Relaxed crystal structures

Ba2Cu2I (P-6m2), relaxed in r2SCAN+rVV10:
{"group": "P-6m2", "cell": {"a": 4.422, "c": 9.42}, "sites": [["Ba", "2g", 0, 0, 0.2227], ["Cu", "1c", "1/3", "2/3", 0], ["Cu", "1e", "2/3", "1/3", 0], ["I", "1d", "1/3", "2/3", 0.5]]}

LaCu2Si2 (I4/mmm), relaxed in r2SCAN+rVV10:
{"group": "I4/mmm", "cell": {"a": 4.14, "c": 9.843}, "sites": [["La", "2a", 0, 0, 0], ["Cu", "4d", 0, 0.5, 0.25], ["Si", "4e", 0, 0, 0.3764]]}

YCu2Si2 (I4/mmm), relaxed in r2SCAN+rVV10:
{"group": "I4/mmm", "cell": {"a": 3.957, "c": 9.867}, "sites": [["Y", "2a", 0, 0, 0], ["Cu", "4d", 0, 0.5, 0.25], ["Si", "4e", 0, 0, 0.3812]]}

ScCu2Si2 (I4/mmm), relaxed in r2SCAN+rVV10:
{"group": "I4/mmm", "cell": {"a": 3.79, "c": 10.011}, "sites": [["Sc", "2a", 0, 0, 0], ["Cu", "4d", 0, 0.5, 0.25], ["Si", "4e", 0, 0, 0.3865]]}

YCu2Ge2 (I4/mmm), relaxed in r2SCAN+rVV10:
{"group": "I4/mmm", "cell": {"a": 4.018, "c": 10.222}, "sites": [["Y", "2a", 0, 0, 0], ["Cu", "4d", 0, 0.5, 0.25], ["Ge", "4e", 0, 0, 0.3805]]}

LuCu2Si2 (I4/mmm), relaxed in r2SCAN+rVV10:
{"group": "I4/mmm", "cell": {"a": 3.876, "c": 9.911}, "sites": [["Lu", "2a", 0, 0, 0], ["Cu", "4d", 0, 0.5, 0.25], ["Si", "4e", 0, 0, 0.3837]]}

AcCu2Si2 (I4/mmm), relaxed in r2SCAN+rVV10:
{"group": "I4/mmm", "cell": {"a": 4.263, "c": 9.883}, "sites": [["Ac", "2a", 0, 0, 0], ["Cu", "4d", 0, 0.5, 0.25], ["Si", "4e", 0, 0, 0.3735]]}

LiCu2P2 (I4/mmm), relaxed in r2SCAN+rVV10:
{"group": "I4/mmm", "cell": {"a": 3.845, "c": 9.471}, "sites": [["Li", "2a", 0, 0, 0], ["Cu", "4d", 0, 0.5, 0.25], ["P", "4e", 0, 0, 0.3871]]}

NaCu2P2 (I4/mmm), relaxed in r2SCAN+rVV10:
{"group": "I4/mmm", "cell": {"a": 3.945, "c": 9.472}, "sites": [["Na", "2a", 0, 0, 0], ["Cu", "4d", 0, 0.5, 0.25], ["P", "4e", 0, 0, 0.3846]]}

CaCuZnSi2 (I-4m2), relaxed in r2SCAN+rVV10:
{"group": "I-4m2", "cell": {"a": 4.045, "c": 10.166}, "sites": [["Ca", "2a", 0, 0, 0], ["Cu", "2c", 0, 0.5, 0.25], ["Zn", "2d", 0, 0.5, 0.75], ["Si", "4e", 0, 0, 0.3846]]}

CaCuBeSi2 (I-4m2), relaxed in r2SCAN+rVV10:
{"group": "I-4m2", "cell": {"a": 3.941, "c": 9.915}, "sites": [["Ca", "2a", 0, 0, 0], ["Cu", "2c", 0, 0.5, 0.25], ["Be", "2d", 0, 0.5, 0.75], ["Si", "4e", 0, 0, 0.3799]]}
